Relaxed structures from a DFT study of CH2CNHCH adsorbed on Ru(0001)

They can include metastable forms and reference structures, such as a clean host or a free molecule. Learned potentials proposed many of the starting structures, and made any amorphous part.

A slab (C3H4NRu64), relaxed in rev-vdW-DF2 with the first 32 atoms held:
72
Lattice="10.8425 0 0 -5.4212 9.3898 0 0 0 22.5" pbc="T T F"
Ru 0 1.565 6
Ru 2.711 1.565 6
Ru 5.421 1.565 6
Ru 8.132 1.565 6
Ru -1.355 3.912 6
Ru 1.355 3.912 6
Ru 4.066 3.912 6
Ru 6.777 3.912 6
Ru -2.711 6.26 6
Ru 0 6.26 6
Ru 2.711 6.26 6
Ru 5.421 6.26 6
Ru -4.066 8.607 6
Ru -1.355 8.607 6
Ru 1.355 8.607 6
Ru 4.066 8.607 6
Ru 1.355 0.783 8.138
Ru 4.066 0.783 8.138
Ru 6.777 0.783 8.138
Ru 9.487 0.783 8.138
Ru 0 3.13 8.138
Ru 2.711 3.13 8.138
Ru 5.421 3.13 8.138
Ru 8.132 3.13 8.138
Ru -1.355 5.477 8.138
Ru 1.355 5.477 8.138
Ru 4.066 5.477 8.138
Ru 6.777 5.477 8.138
Ru -2.711 7.825 8.138
Ru 0 7.825 8.138
Ru 2.711 7.825 8.138
Ru 5.421 7.825 8.138
Ru 1.354 8.609 10.244
Ru 0.011 1.557 10.268
Ru 2.711 1.563 10.273
Ru 5.433 1.563 10.273
Ru 8.14 1.562 10.274
Ru -1.351 3.906 10.264
Ru 1.364 3.92 10.274
Ru 4.073 3.895 10.265
Ru 6.785 3.909 10.26
Ru -2.711 6.25 10.274
Ru 0.016 6.258 10.281
Ru 2.714 6.265 10.255
Ru 5.428 6.259 10.267
Ru -4.051 8.612 10.251
Ru -1.347 8.604 10.272
Ru 4.071 8.615 10.269
Ru 1.353 0.772 12.331
Ru 4.077 0.794 12.329
Ru 6.793 0.76 12.329
Ru 9.489 0.792 12.341
Ru 0.002 3.13 12.33
Ru 2.713 3.095 12.329
Ru 5.424 3.1 12.323
Ru 8.141 3.123 12.328
Ru -1.325 5.473 12.322
Ru -2.663 7.835 12.318
Ru -0.019 7.837 12.324
Ru 1.323 5.445 12.36
Ru 4.054 5.403 12.376
Ru 6.797 5.486 12.39
Ru 2.716 7.876 12.396
Ru 5.44 7.881 12.376
C 2.942 6.549 13.909
C 5.431 6.653 14.009
N 4.191 6.133 14.445
C 6.613 6.033 14.526
H 2.124 6.19 14.566
H -3.387 6.686 14.773
H 6.507 5.178 15.211
H 4.198 5.461 15.224

A slab (C3H4NRu64), relaxed in rev-vdW-DF2 with the first 32 atoms held:
72
Lattice="10.8425 0 0 -5.4212 9.3898 0 0 0 22.5" pbc="T T F"
Ru 0 1.565 6
Ru 2.711 1.565 6
Ru 5.421 1.565 6
Ru 8.132 1.565 6
Ru -1.355 3.912 6
Ru 1.355 3.912 6
Ru 4.066 3.912 6
Ru 6.777 3.912 6
Ru -2.711 6.26 6
Ru 0 6.26 6
Ru 2.711 6.26 6
Ru 5.421 6.26 6
Ru -4.066 8.607 6
Ru -1.355 8.607 6
Ru 1.355 8.607 6
Ru 4.066 8.607 6
Ru 1.355 0.783 8.138
Ru 4.066 0.783 8.138
Ru 6.777 0.783 8.138
Ru 9.487 0.783 8.138
Ru 0 3.13 8.138
Ru 2.711 3.13 8.138
Ru 5.421 3.13 8.138
Ru 8.132 3.13 8.138
Ru -1.355 5.477 8.138
Ru 1.355 5.477 8.138
Ru 4.066 5.477 8.138
Ru 6.777 5.477 8.138
Ru -2.711 7.825 8.138
Ru 0 7.825 8.138
Ru 2.711 7.825 8.138
Ru 5.421 7.825 8.138
Ru 5.418 1.561 10.24
Ru -1.361 8.618 10.235
Ru 0.006 1.556 10.282
Ru 2.717 1.562 10.277
Ru 8.133 1.556 10.269
Ru -1.341 3.904 10.268
Ru 1.366 3.905 10.27
Ru 4.076 3.909 10.273
Ru 6.785 3.9 10.267
Ru 2.73 6.25 10.267
Ru -2.695 6.253 10.272
Ru 0.014 6.266 10.27
Ru 5.427 6.253 10.269
Ru -4.056 8.595 10.271
Ru 1.351 8.61 10.267
Ru 4.085 8.609 10.269
Ru 1.374 0.769 12.332
Ru 4.083 0.773 12.325
Ru 0.004 3.1 12.325
Ru 2.732 3.114 12.331
Ru 5.443 3.109 12.329
Ru 8.141 3.153 12.33
Ru 4.112 5.447 12.333
Ru -1.387 5.454 12.324
Ru 6.78 5.465 12.331
Ru -2.685 7.818 12.323
Ru 5.461 7.807 12.328
Ru 6.795 0.783 12.408
Ru 9.527 0.8 12.351
Ru 1.36 5.455 12.383
Ru -0.033 7.798 12.381
Ru 2.788 7.814 12.377
C 1.022 7.204 14.022
C 2.306 9.341 13.989
C 0.988 5.865 14.529
N 2.079 8.027 14.465
H 8.429 0.468 14.669
H 0.004 5.449 14.768
H 1.783 5.533 15.214
H 2.652 7.685 15.249

A slab (C3H4NRu64), relaxed in rev-vdW-DF2 with the first 32 atoms held:
72
Lattice="10.8425 0 0 -5.4212 9.3898 0 0 0 22.5" pbc="T T F"
Ru 0 1.565 6
Ru 2.711 1.565 6
Ru 5.421 1.565 6
Ru 8.132 1.565 6
Ru -1.355 3.912 6
Ru 1.355 3.912 6
Ru 4.066 3.912 6
Ru 6.777 3.912 6
Ru -2.711 6.26 6
Ru 0 6.26 6
Ru 2.711 6.26 6
Ru 5.421 6.26 6
Ru -4.066 8.607 6
Ru -1.355 8.607 6
Ru 1.355 8.607 6
Ru 4.066 8.607 6
Ru 1.355 0.783 8.138
Ru 4.066 0.783 8.138
Ru 6.777 0.783 8.138
Ru 9.487 0.783 8.138
Ru 0 3.13 8.138
Ru 2.711 3.13 8.138
Ru 5.421 3.13 8.138
Ru 8.132 3.13 8.138
Ru -1.355 5.477 8.138
Ru 1.355 5.477 8.138
Ru 4.066 5.477 8.138
Ru 6.777 5.477 8.138
Ru -2.711 7.825 8.138
Ru 0 7.825 8.138
Ru 2.711 7.825 8.138
Ru 5.421 7.825 8.138
Ru -1.347 3.912 10.249
Ru 4.069 3.91 10.248
Ru 0.003 1.561 10.28
Ru 2.72 1.561 10.279
Ru 5.425 1.563 10.256
Ru 8.14 1.562 10.255
Ru 1.364 3.906 10.27
Ru 6.783 3.906 10.262
Ru -2.707 6.256 10.263
Ru 0.012 6.257 10.276
Ru 2.711 6.257 10.278
Ru 5.431 6.254 10.261
Ru -4.059 8.604 10.265
Ru -1.344 8.605 10.269
Ru 1.362 8.582 10.25
Ru 4.068 8.605 10.27
Ru 1.356 0.778 12.335
Ru 4.051 0.774 12.341
Ru 9.508 0.776 12.339
Ru -0.018 3.126 12.33
Ru 2.735 3.13 12.331
Ru -1.332 5.489 12.323
Ru 1.357 5.46 12.337
Ru 4.052 5.49 12.324
Ru -2.704 7.83 12.329
Ru -0.01 7.796 12.328
Ru 2.729 7.798 12.328
Ru 5.421 7.829 12.329
Ru 6.777 0.725 12.429
Ru 5.427 3.107 12.375
Ru 8.135 3.104 12.376
Ru 6.779 5.494 12.394
C 6.778 3.347 13.968
C 6.788 0.993 14.399
C 6.778 4.75 14.426
N 6.789 2.246 14.871
H 5.869 5.082 14.956
H 7.686 5.08 14.961
H 6.791 0.224 15.182
H 6.802 2.438 15.88

A slab (C3H4NRu64), relaxed in rev-vdW-DF2 with the first 32 atoms held:
72
Lattice="10.8425 0 0 -5.4212 9.3898 0 0 0 22.5" pbc="T T F"
Ru 0 1.565 6
Ru 2.711 1.565 6
Ru 5.421 1.565 6
Ru 8.132 1.565 6
Ru -1.355 3.912 6
Ru 1.355 3.912 6
Ru 4.066 3.912 6
Ru 6.777 3.912 6
Ru -2.711 6.26 6
Ru 0 6.26 6
Ru 2.711 6.26 6
Ru 5.421 6.26 6
Ru -4.066 8.607 6
Ru -1.355 8.607 6
Ru 1.355 8.607 6
Ru 4.066 8.607 6
Ru 1.355 0.783 8.138
Ru 4.066 0.783 8.138
Ru 6.777 0.783 8.138
Ru 9.487 0.783 8.138
Ru 0 3.13 8.138
Ru 2.711 3.13 8.138
Ru 5.421 3.13 8.138
Ru 8.132 3.13 8.138
Ru -1.355 5.477 8.138
Ru 1.355 5.477 8.138
Ru 4.066 5.477 8.138
Ru 6.777 5.477 8.138
Ru -2.711 7.825 8.138
Ru 0 7.825 8.138
Ru 2.711 7.825 8.138
Ru 5.421 7.825 8.138
Ru -0.016 1.565 10.254
Ru 2.733 1.562 10.254
Ru 5.429 1.558 10.252
Ru 8.131 1.561 10.277
Ru -1.342 3.908 10.269
Ru 1.373 3.901 10.271
Ru 4.076 3.904 10.279
Ru 6.783 3.899 10.271
Ru -2.708 6.248 10.264
Ru 0.005 6.256 10.265
Ru 2.723 6.258 10.268
Ru 5.423 6.271 10.28
Ru -4.073 8.601 10.251
Ru -1.338 8.606 10.269
Ru 1.365 8.6 10.278
Ru 4.074 8.596 10.258
Ru 6.749 0.771 12.332
Ru 9.458 0.787 12.324
Ru -0.011 3.134 12.32
Ru 5.435 3.117 12.328
Ru 8.146 3.12 12.327
Ru 2.72 3.185 12.343
Ru -1.339 5.445 12.32
Ru 6.774 5.413 12.318
Ru 1.36 5.471 12.326
Ru 4.064 5.479 12.336
Ru 0.033 7.823 12.333
Ru 2.741 7.819 12.337
Ru 4.063 0.733 12.425
Ru 1.305 0.843 12.351
Ru -2.653 7.738 12.369
Ru 5.442 7.821 12.449
C 2.756 1.008 13.976
C -3.994 8.198 13.96
N 1.637 0.208 14.346
C -3.089 7.25 14.509
H 2.841 1.866 14.666
H -3.417 6.213 14.654
H 1.004 0.569 15.069
H -2.303 7.578 15.201

A slab (C3H4NRu64), relaxed in rev-vdW-DF2 with the first 32 atoms held:
72
Lattice="10.8425 0 0 -5.4212 9.3898 0 0 0 22.5" pbc="T T F"
Ru 0 1.565 6
Ru 2.711 1.565 6
Ru 5.421 1.565 6
Ru 8.132 1.565 6
Ru -1.355 3.912 6
Ru 1.355 3.912 6
Ru 4.066 3.912 6
Ru 6.777 3.912 6
Ru -2.711 6.26 6
Ru 0 6.26 6
Ru 2.711 6.26 6
Ru 5.421 6.26 6
Ru -4.066 8.607 6
Ru -1.355 8.607 6
Ru 1.355 8.607 6
Ru 4.066 8.607 6
Ru 1.355 0.783 8.138
Ru 4.066 0.783 8.138
Ru 6.777 0.783 8.138
Ru 9.487 0.783 8.138
Ru 0 3.13 8.138
Ru 2.711 3.13 8.138
Ru 5.421 3.13 8.138
Ru 8.132 3.13 8.138
Ru -1.355 5.477 8.138
Ru 1.355 5.477 8.138
Ru 4.066 5.477 8.138
Ru 6.777 5.477 8.138
Ru -2.711 7.825 8.138
Ru 0 7.825 8.138
Ru 2.711 7.825 8.138
Ru 5.421 7.825 8.138
Ru -1.355 3.907 10.242
Ru -0.004 6.252 10.24
Ru 2.727 6.255 10.244
Ru 0 1.563 10.27
Ru 2.72 1.563 10.261
Ru 5.425 1.561 10.269
Ru 8.145 1.561 10.269
Ru 1.36 3.908 10.267
Ru 4.07 3.906 10.267
Ru 6.783 3.901 10.277
Ru -2.703 6.255 10.277
Ru 5.426 6.251 10.278
Ru -4.061 8.58 10.266
Ru -1.348 8.604 10.272
Ru 1.367 8.592 10.258
Ru 4.075 8.604 10.272
Ru 1.375 0.735 12.343
Ru 4.107 0.759 12.324
Ru 6.784 0.773 12.326
Ru 9.469 0.774 12.333
Ru 5.436 3.122 12.334
Ru 8.146 3.118 12.334
Ru -1.358 5.475 12.323
Ru 4.079 5.473 12.33
Ru 6.78 5.467 12.332
Ru -2.69 7.792 12.327
Ru -0.008 7.829 12.317
Ru 2.733 7.841 12.322
Ru 5.415 7.799 12.329
Ru -0.003 3.108 12.396
Ru 2.719 3.058 12.425
Ru 1.358 5.528 12.412
C 1.225 3.125 14.052
H 1.464 0.948 14.262
C 2.008 1.962 14.275
C 1.363 5.462 14.383
N 1.336 4.238 14.921
H 2.78 1.908 15.056
H 1.422 6.274 15.119
H 1.423 4.074 15.929
